Relaxed point defects in Ni2Ge (Pnma)

Each is one defect in a periodic cell, named by the atoms that it adds and removes. Nearby atoms may have rearranged, and its site needn't be the most stable one. Unless it was free, the lattice is the bulk crystal's, which may come from another functional.

One Ni vacancy (Ge24Ni47), relaxed in r2SCAN:
71
Lattice="5.0962 3.788 7.1836 0 -7.576 -14.3671 0 7.576 -7.1836" pbc="T T T"
Ge 1.064 0.949 -15.307
Ge 1.087 -2.853 -15.18
Ni 3.376 0.947 -14.819
Ni 1.637 -0.928 -13.958
Ni 1.666 2.818 -13.956
Ge 4.014 2.836 -13.564
Ni 0.215 -2.832 -12.875
Ni 0.226 0.957 -12.883
Ni 0.243 -6.639 -12.757
Ni 2.745 -2.884 -12.253
Ni 2.754 0.915 -12.288
Ni 2.784 4.728 -12.259
Ge 1.456 -0.966 -11.598
Ge 1.479 2.838 -11.601
Ge 1.425 -4.848 -11.494
Ni 4.229 -0.955 -11.22
Ni 4.201 2.803 -11.233
Ni 0.872 -2.869 -10.347
Ni 0.874 0.945 -10.341
Ni 0.875 4.731 -10.346
Ge 3.638 -2.845 -9.968
Ge 3.627 0.932 -9.966
Ge 3.791 4.732 -10.007
Ni 2.338 -4.74 -9.283
Ni 2.319 -0.957 -9.299
Ni 2.348 2.862 -9.308
Ni 4.874 -0.948 -8.679
Ni 4.887 2.827 -8.706
Ni 4.885 6.643 -8.692
Ge 1.102 -2.838 -8
Ge 1.087 0.947 -7.997
Ge 1.141 4.739 -8.008
Ni 3.482 4.741 -7.658
Ni 3.441 -2.838 -7.614
Ni 3.424 0.941 -7.619
Ni 1.705 2.842 -6.757
Ni 1.7 -0.945 -6.746
Ni 1.662 6.639 -6.713
Ge 4.041 -0.954 -6.371
Ge 4.033 2.851 -6.384
Ge 4.01 6.632 -6.372
Ni 0.232 -2.839 -5.709
Ni 0.216 0.948 -5.703
Ni 0.215 4.719 -5.727
Ni 2.762 0.976 -5.093
Ni 2.759 4.774 -5.093
Ni 2.793 8.523 -5.061
Ge 1.49 -0.95 -4.403
Ge 1.466 2.861 -4.411
Ge 1.434 6.731 -4.32
Ni 4.192 -0.911 -4.036
Ni 4.219 2.852 -4.028
Ni 4.238 6.631 -4.019
Ni 0.887 0.948 -3.16
Ni 0.879 4.76 -3.175
Ge 3.62 0.963 -2.771
Ge 3.629 4.74 -2.779
Ge 3.65 8.522 -2.774
Ni 2.346 -0.974 -2.105
Ni 2.316 2.853 -2.093
Ni 2.336 6.635 -2.096
Ni 4.871 2.833 -1.475
Ni 4.886 6.639 -1.467
Ni 4.887 10.408 -1.474
Ge 1.068 0.941 -0.802
Ni 3.397 0.952 -0.429
Ni 3.416 4.721 -0.427
Ni 1.632 2.823 0.48
Ge 3.988 2.837 0.831
Ge 3.979 6.625 0.806
Ni 4.251 2.836 3.169

One Ge vacancy (Ge23Ni48), relaxed in r2SCAN:
71
Lattice="5.0962 3.788 7.1836 0 -7.576 -14.3671 0 7.576 -7.1836" pbc="T T T"
Ni 1.004 0.942 -17.495
Ge 1.112 -2.871 -15.179
Ni 0.624 0.955 -15.082
Ni 3.091 0.952 -14.832
Ni 1.621 -0.943 -13.942
Ni 1.619 2.842 -13.928
Ge 3.956 2.783 -13.568
Ni 0.213 -6.649 -12.868
Ni 0.179 -2.823 -12.885
Ni 0.285 0.965 -12.718
Ni 2.757 -2.834 -12.273
Ni 2.764 4.719 -12.288
Ni 2.8 0.96 -12.245
Ge 1.43 -4.72 -11.58
Ge 1.437 -0.927 -11.594
Ge 1.456 2.871 -11.567
Ni 4.248 -0.945 -11.226
Ni 4.234 2.912 -11.219
Ni 0.854 -2.799 -10.359
Ni 0.864 0.965 -10.292
Ni 0.765 4.727 -10.302
Ge 3.619 -2.84 -9.97
Ge 3.627 0.961 -9.967
Ge 3.846 4.738 -9.663
Ni 2.325 -0.933 -9.292
Ni 2.336 2.915 -9.302
Ni 2.287 -4.691 -9.247
Ni 4.88 2.697 -8.786
Ni 4.861 -0.953 -8.669
Ge 1.097 -2.809 -7.987
Ge 1.065 0.981 -7.978
Ge 1.32 4.742 -7.983
Ni 3.432 -2.861 -7.622
Ni 3.411 0.967 -7.594
Ni 1.669 -0.926 -6.739
Ni 1.782 2.833 -6.742
Ni 1.764 6.656 -6.735
Ge 4.128 3.031 -6.566
Ge 4.115 6.478 -6.547
Ge 4.01 -0.953 -6.374
Ni 0.262 4.741 -5.756
Ni 0.195 -2.85 -5.687
Ni 0.203 0.982 -5.703
Ni 2.827 4.753 -5.229
Ni 2.745 0.899 -5.088
Ni 2.765 8.559 -5.096
Ge 1.46 -0.991 -4.388
Ge 1.495 2.84 -4.434
Ge 1.485 6.618 -4.413
Ni 4.151 2.841 -4.113
Ni 4.18 6.648 -4.078
Ni 4.185 -1.02 -4.031
Ni 0.856 0.939 -3.168
Ni 0.871 4.708 -3.192
Ge 3.61 0.946 -2.801
Ge 3.623 4.742 -2.823
Ge 3.539 8.52 -2.741
Ni 2.316 -1.004 -2.123
Ni 2.314 2.84 -2.124
Ni 2.299 6.574 -2.074
Ni 4.862 -0.795 -1.6
Ni 4.857 2.851 -1.506
Ni 4.87 6.717 -1.448
Ni 4.868 10.337 -1.435
Ge 1.068 0.919 -0.821
Ni 3.407 0.945 -0.419
Ni 3.447 4.758 -0.449
Ni 1.672 2.819 0.437
Ge 4.011 2.85 0.816
Ge 3.955 6.699 0.788
Ni 4.221 2.836 3.172
